Relaxed surfaces of Ga2SbP (I-42d)

Miller indices refer to the conventional cell with roughly a = 5.9 Å, c = 11.6 Å. A slab's termination, or an adsorbate's site, needn't be the most stable one. Unless it was free, the lattice is the bulk crystal's, which may come from another functional.

A (001) slab with Ga2Sb4 beyond the crystal's formula (14 Ga, 6 P and 10 Sb atoms), relaxed in r2SCAN+rVV10:
30
Lattice="5.7734 0 0 0 11.5468 0 0 0 28.5932" pbc="T T F"
Sb 1.839 0.995 8.469
Ga 3.784 10.693 9.247
Sb 3.248 3.108 9.776
Sb 2.782 8.363 9.755
P 0.094 11.528 10.095
Ga 4.457 1.399 11.437
Ga 1.664 4.476 11.434
Ga 4.463 7.059 11.397
Ga 1.558 10.151 11.414
P 3.016 11.539 12.779
Sb 0.15 2.948 12.888
P 3.044 5.798 12.858
Sb 0.125 8.612 12.937
Ga 1.832 1.443 14.249
Ga 4.234 4.33 14.297
Ga 1.832 7.217 14.344
Ga 4.201 10.103 14.297
Sb 0.125 0.048 15.656
P 3.044 2.862 15.735
Sb 0.15 5.713 15.705
P 3.016 8.668 15.814
Ga 4.463 1.601 17.196
Ga 1.664 4.184 17.159
Ga 4.457 7.261 17.156
Ga 1.558 10.056 17.179
P 0.094 8.679 18.498
Sb 2.782 0.297 18.838
Sb 3.248 5.552 18.818
Ga 3.784 9.514 19.346
Sb 1.839 7.665 20.124

A (001) slab with Ga2Sb4 beyond the crystal's formula (14 Ga, 6 P and 10 Sb atoms), relaxed in r2SCAN+rVV10:
30
Lattice="5.7734 0 0 0 11.5468 0 0 0 28.5932" pbc="T T F"
Sb 1.819 0.975 8.458
Ga 3.764 10.673 9.239
Sb 3.261 3.096 9.729
Sb 2.741 8.364 9.769
P 0.079 11.515 10.086
Ga 4.482 7.049 11.348
Ga 4.446 1.394 11.413
Ga 1.551 10.164 11.422
Ga 1.789 4.364 11.51
P 3.009 -0.001 12.781
Sb 0.139 2.935 12.88
P 3.059 5.818 12.866
Sb 0.11 8.612 12.926
Ga 1.811 1.439 14.253
Ga 4.238 4.33 14.297
Ga 1.811 7.221 14.34
Ga 4.192 10.103 14.297
Sb 0.11 0.048 15.667
P 3.059 2.842 15.727
Sb 0.139 5.725 15.713
P 3.009 8.661 15.812
Ga 1.789 4.296 17.083
Ga 4.482 1.611 17.245
Ga 4.446 7.266 17.18
Ga 1.551 10.043 17.171
P 0.079 8.692 18.507
Sb 2.741 0.296 18.824
Sb 3.261 5.564 18.864
Ga 3.764 9.534 19.355
Sb 1.819 7.686 20.136

A (001) slab (10 Ga, 5 P and 5 Sb atoms), relaxed in r2SCAN+rVV10:
20
Lattice="5.7734 0 0 0 5.7734 0 0 0 28.5932" pbc="T T F"
Ga 1.627 1.424 8.287
Sb 5.545 3.091 8.292
P 3.066 5.56 8.585
Ga 4.348 1.274 9.976
Ga 1.423 4.478 9.98
P 0.005 0.008 11.407
Sb 2.886 2.887 11.468
Ga 1.221 1.428 12.87
Ga 4.551 4.36 12.86
Sb 2.889 0.006 14.296
P 5.771 2.894 14.297
Ga 4.305 1.673 15.731
Ga 1.464 4.117 15.725
Sb 0.007 0.012 17.126
P 2.884 2.9 17.186
Ga 1.619 1.47 18.619
Ga 4.186 4.322 18.611
P 3.107 0.189 20.01
Sb 5.574 2.67 20.298
Ga 1.471 4.522 20.312

A (001) slab (20 Ga, 10 P and 10 Sb atoms), relaxed in r2SCAN+rVV10:
40
Lattice="5.7734 0 0 0 11.5468 0 0 0 28.5932" pbc="T T F"
Sb 5.051 11.162 6.956
P 3.233 9.31 7.173
Ga 1.339 10.156 8.482
Ga 4.225 1.519 8.692
Ga 2.243 3.228 8.816
Ga 4.043 7.962 8.816
Sb 2.888 5.764 9.747
P 0.069 2.819 9.927
P 0.127 8.716 10.014
Sb 2.745 0.009 10.213
Ga 4.6 4.382 11.28
Ga 1.293 7.167 11.382
Ga 4.545 10.076 11.45
Ga 1.14 1.495 11.589
Sb 2.927 2.969 12.828
P 0.023 5.759 12.814
Sb 2.908 8.61 12.88
P 5.69 11.542 12.926
Ga 4.279 1.273 14.321
Ga 1.482 4.583 14.289
Ga 4.368 6.964 14.304
Ga 1.392 10.274 14.272
P 2.803 0.004 15.667
Sb 0.021 2.937 15.713
P 2.909 5.788 15.78
Sb 0.04 8.578 15.765
Ga 4.026 10.051 17.004
Ga 1.658 1.471 17.143
Ga 4.18 4.379 17.211
Ga 1.713 7.165 17.313
Sb 5.632 11.537 18.38
P 3.013 2.83 18.58
P 2.955 8.727 18.666
Sb 0.001 5.783 18.847
Ga 1.156 3.585 19.777
Ga 5.13 8.319 19.777
Ga 1.339 10.027 19.901
Ga 4.226 1.391 20.111
P 0.347 2.237 21.42
Sb 2.164 0.385 21.637

A (001) slab with PSb beyond the crystal's formula (18 Ga, 10 P and 10 Sb atoms), relaxed in r2SCAN+rVV10:
38
Lattice="5.7734 0 0 0 11.5468 0 0 0 28.5932" pbc="T T F"
Sb 0.549 10.854 7.057
P 2.405 9.05 7.247
Ga 4.122 10.066 8.534
Ga 1.276 0.982 8.94
Ga 1.928 7.63 8.995
Sb 5.633 3.055 9.661
P 2.925 5.763 9.945
P 3.045 11.538 10.091
Sb 5.61 8.63 10.19
Ga 1.405 4.515 11.279
Ga 4.465 1.385 11.368
Ga 4.219 6.867 11.536
Ga 1.497 10.308 11.459
P 0.047 0.063 12.845
Sb 2.891 2.917 12.806
P 0.005 5.703 12.872
Sb 2.888 8.664 12.941
Ga 1.317 1.443 14.297
Ga 4.572 4.26 14.314
Ga 1.168 7.217 14.297
Ga 4.572 10.174 14.279
P 0.047 2.824 15.748
Sb 2.888 5.769 15.652
P 0.005 8.731 15.721
Sb 2.891 11.516 15.787
Ga 1.497 4.125 17.134
Ga 4.219 7.566 17.058
Ga 4.465 1.502 17.225
Ga 1.405 9.918 17.314
Sb 5.61 5.803 18.403
P 3.045 2.895 18.502
P 2.925 8.67 18.648
Sb 5.633 11.378 18.932
Ga 1.928 6.803 19.598
Ga 1.276 1.904 19.653
Ga 4.122 4.368 20.059
P 2.405 5.383 21.346
Sb 0.549 3.58 21.536

A (001) slab with Ga4Sb2 beyond the crystal's formula (16 Ga, 6 P and 8 Sb atoms), relaxed in r2SCAN+rVV10:
30
Lattice="5.7734 0 0 0 11.5468 0 0 0 25.7305" pbc="T T F"
Ga 3.723 2.01 7.763
Ga 2.05 3.763 7.763
Sb 3.075 6.113 8.196
Sb 2.699 11.208 8.196
P 0 2.887 8.579
Ga 1.254 1.3 9.869
Ga 4.52 4.474 9.869
Ga 1.576 6.841 10.164
Ga 4.197 10.479 10.164
Sb 2.887 2.887 11.246
P 0.008 0.017 11.478
P 5.766 5.756 11.478
Sb 2.887 8.66 11.454
Ga 4.271 1.309 12.806
Ga 1.502 4.465 12.806
Ga 4.389 7.082 12.924
Ga 1.384 10.238 12.924
Sb 0 2.887 14.276
P 2.879 5.791 14.253
P 2.894 11.53 14.253
Sb 0 8.66 14.484
Ga 1.31 1.068 15.567
Ga 4.463 4.705 15.567
Ga 1.633 7.073 15.862
Ga 4.141 10.247 15.862
P 2.887 8.66 17.152
Sb 5.585 0.339 17.535
Sb 0.188 5.434 17.535
Ga 4.937 7.783 17.968
Ga 0.836 9.537 17.968

A (001) slab with Ga4Sb2 beyond the crystal's formula (16 Ga, 6 P and 8 Sb atoms, net moment 1.8 μB), relaxed in r2SCAN+rVV10:
30
Lattice="5.7734 0 0 0 11.5468 0 0 0 25.7305" pbc="T T F"
Ga 3.727 1.973 7.919
Ga 2.046 3.8 7.919
Sb 2.984 6.172 8.279
Sb 2.789 11.148 8.279
P 0 2.887 8.676
Ga 1.303 1.262 9.92
Ga 4.47 4.511 9.92
Ga 1.271 7.191 10.041
Ga 4.503 10.129 10.041
Sb 2.887 2.887 11.325
P 5.733 5.817 11.457
Sb 2.887 8.66 11.479
P 0.041 11.504 11.457
Ga 4.338 1.257 12.792
Ga 1.435 4.517 12.792
Ga 4.322 7.03 12.938
Ga 1.452 10.29 12.938
P 2.927 0.043 14.274
Sb 0 2.887 14.252
P 2.846 5.73 14.274
Sb 0 8.66 14.406
Ga 1.616 1.418 15.689
Ga 4.157 4.356 15.689
Ga 1.584 7.036 15.81
Ga 4.19 10.284 15.81
P 2.887 8.66 17.055
Sb 5.676 0.399 17.452
Sb 0.098 5.375 17.452
Ga 4.933 7.747 17.812
Ga 0.841 9.573 17.812

A (001) slab with Ga4Sb2 beyond the crystal's formula (10 Ga, 3 P and 5 Sb atoms), relaxed in r2SCAN+rVV10:
18
Lattice="5.7734 0 0 0 5.7734 0 0 0 28.5932" pbc="T T F"
Sb 0.242 2.629 8.207
Ga 2.093 0.859 8.987
Ga 4.396 1.382 9.912
Ga 1.244 4.439 9.919
Sb 2.82 2.958 11.419
P 5.631 5.757 11.403
Ga 1.154 1.428 12.808
Ga 4.475 4.353 12.918
P 5.72 2.881 14.296
Sb 2.764 5.759 14.296
Ga 4.217 1.663 15.67
Ga 1.367 4.116 15.79
Sb 5.6 0.002 17.173
P 2.82 2.826 17.191
Ga 1.413 1.581 18.669
Ga 4.133 4.203 18.682
Ga 1.935 5.055 19.604
Sb 0.171 3.197 20.385

A (001) slab with Sb2 beyond the crystal's formula (8 Ga, 4 P and 6 Sb atoms, net moment 2 μB), relaxed in r2SCAN+rVV10:
18
Lattice="5.7734 0 0 0 5.7734 0 0 0 28.5932" pbc="T T F"
Sb 4.718 1.804 8.354
Ga 0.746 4.073 8.505
P 0.042 0.165 9.993
Sb 2.849 3.169 9.967
Ga 1.297 1.579 11.421
Ga 4.487 4.636 11.446
P 0.001 3.099 12.786
Sb 2.883 0.22 12.959
Ga 4.33 1.941 14.297
Ga 1.443 4.265 14.297
Sb 0.004 0.22 15.634
P 2.885 3.099 15.807
Ga 4.173 4.636 17.147
Ga 1.59 1.579 17.172
P 2.845 0.165 18.6
Sb 0.037 3.169 18.626
Ga 2.141 4.073 20.088
Sb 3.942 1.804 20.239

A (001) slab with Ga6Sb6 beyond the crystal's formula (18 Ga, 6 P and 12 Sb atoms), relaxed in r2SCAN+rVV10:
36
Lattice="5.7734 0 0 0 11.5468 0 0 0 28.5932" pbc="T T F"
Sb 4.692 6.73 8.071
Sb 0.916 10.596 8.072
Ga 4.926 0.86 9.006
Ga 0.681 4.919 9.005
Ga 5.691 8.662 9.688
Sb 2.677 0.004 10.046
P 5.692 2.889 9.99
Sb 2.931 5.772 10.045
Ga 1.198 7.419 11.334
Ga 4.409 9.904 11.335
Ga 1.175 1.585 11.514
Ga 4.433 4.192 11.514
P 5.761 5.784 12.756
P 5.623 11.537 12.757
Sb 2.805 2.887 13.022
Sb 2.804 8.66 12.956
Ga 4.24 1.139 14.34
Ga 1.369 4.634 14.341
Ga 4.256 6.912 14.252
Ga 1.353 10.408 14.253
Sb 5.691 2.887 15.637
Sb 5.692 8.659 15.571
P 2.736 0.01 15.836
P 2.874 5.763 15.837
Ga 1.547 7.355 17.079
Ga 4.061 9.962 17.079
Ga 1.523 1.643 17.258
Ga 4.085 4.128 17.259
Sb 0.044 5.775 18.548
Sb 5.564 11.543 18.547
P 2.805 8.658 18.603
Ga 2.804 2.885 18.905
Ga 3.568 6.628 19.589
Ga 2.039 10.687 19.587
Sb 3.803 0.951 20.521
Sb 1.805 4.817 20.523

A (001) slab with Ga6Sb2 beyond the crystal's formula (22 Ga, 8 P and 10 Sb atoms), relaxed in r2SCAN+rVV10:
40
Lattice="5.7734 0 0 0 11.5468 0 0 0 31.4558" pbc="T T F"
Sb 5.144 8.574 8.23
Ga 3.25 10.352 8.865
Ga 1.055 9.946 9.8
Ga 4.158 0.74 10.137
Ga 4.188 6.949 10.09
Ga 2.264 5.315 10.355
Sb 3.017 2.874 11.228
P 0.128 5.818 11.382
Sb 2.871 8.721 11.526
P 0.151 11.461 11.465
Ga 1.405 1.421 12.809
Ga 4.711 4.268 12.764
Ga 1.234 7.245 12.937
Ga 4.602 10.141 12.922
P 0.139 2.851 14.25
Sb 3.007 5.737 14.207
Sb 2.993 0.046 14.366
P 0.012 8.673 14.35
Ga 1.592 4.092 15.68
Ga 4.361 7.393 15.728
Ga 1.474 9.927 15.728
Ga 4.479 1.682 15.776
Sb 0.106 5.727 17.09
P 2.899 8.648 17.105
Sb 0.121 0.036 17.248
P 3.026 2.922 17.206
Ga 1.715 7.18 18.534
Ga 4.121 10.075 18.519
Ga 4.291 4.352 18.647
Ga 1.824 1.506 18.692
Sb 5.758 8.599 19.93
P 3.038 5.86 19.991
P 3.015 11.502 20.074
Sb 0.131 2.9 20.228
Ga 5.151 0.458 21.101
Ga 1.271 5.033 21.318
Ga 1.301 10.372 21.366
Ga 3.942 7.375 21.656
Ga 0.364 6.968 22.591
Sb 2.257 8.746 23.226

A (001) slab with P2Sb4 beyond the crystal's formula (12 Ga, 8 P and 10 Sb atoms), relaxed in r2SCAN+rVV10:
30
Lattice="5.7734 0 0 0 11.5468 0 0 0 28.5932" pbc="T T F"
Sb 1.597 1.054 8.552
Sb 3.384 10.405 9.162
Sb 3.351 3.274 9.936
P 5.383 5.182 9.912
P 5.596 0.058 10.144
Ga 1.608 10.414 11.258
Ga 1.407 4.417 11.355
Ga 4.331 1.455 11.575
Ga 4.661 6.514 11.599
Sb 0.088 8.663 12.63
P 2.841 5.729 12.83
P 2.935 0.04 12.916
Sb 0.137 2.847 13.025
Ga 1.716 7.299 14.162
Ga 4.142 4.33 14.297
Ga 4.254 10.103 14.297
Ga 1.716 1.362 14.431
Sb 0.137 5.813 15.568
P 2.935 8.62 15.677
P 2.841 2.931 15.764
Sb 0.088 11.544 15.964
Ga 4.661 2.146 16.994
Ga 4.331 7.205 17.018
Ga 1.407 4.243 17.239
Ga 1.608 9.793 17.335
P 5.596 8.603 18.449
P 5.383 3.479 18.681
Sb 3.351 5.386 18.658
Sb 3.384 9.802 19.431
Sb 1.597 7.606 20.041

A (001) slab with P2Sb4 beyond the crystal's formula (12 Ga, 8 P and 10 Sb atoms, net moment 1.8 μB), relaxed in r2SCAN+rVV10:
30
Lattice="5.7734 0 0 0 11.5468 0 0 0 28.5932" pbc="T T F"
Sb 1.591 1.041 8.553
Sb 3.406 10.369 9.163
Sb 3.302 3.208 9.91
P 5.42 5.239 9.904
P 5.571 0.024 10.165
Ga 1.409 4.43 11.329
Ga 1.62 10.405 11.27
Ga 4.326 1.443 11.577
Ga 4.668 6.535 11.596
Sb 0.095 8.661 12.648
P 2.85 5.724 12.818
P 2.932 0.045 12.925
Sb 0.131 2.861 13.004
Ga 1.714 7.274 14.17
Ga 4.143 4.33 14.297
Ga 4.25 10.103 14.297
Ga 1.714 1.386 14.423
Sb 0.131 5.799 15.589
P 2.932 8.616 15.668
P 2.85 2.936 15.775
Sb 0.095 -0.001 15.945
Ga 4.668 2.125 16.997
Ga 4.326 7.217 17.016
Ga 1.409 4.23 17.264
Ga 1.62 9.802 17.324
P 5.571 8.636 18.428
P 5.42 3.421 18.689
Sb 3.302 5.452 18.683
Sb 3.406 9.838 19.43
Sb 1.591 7.619 20.041
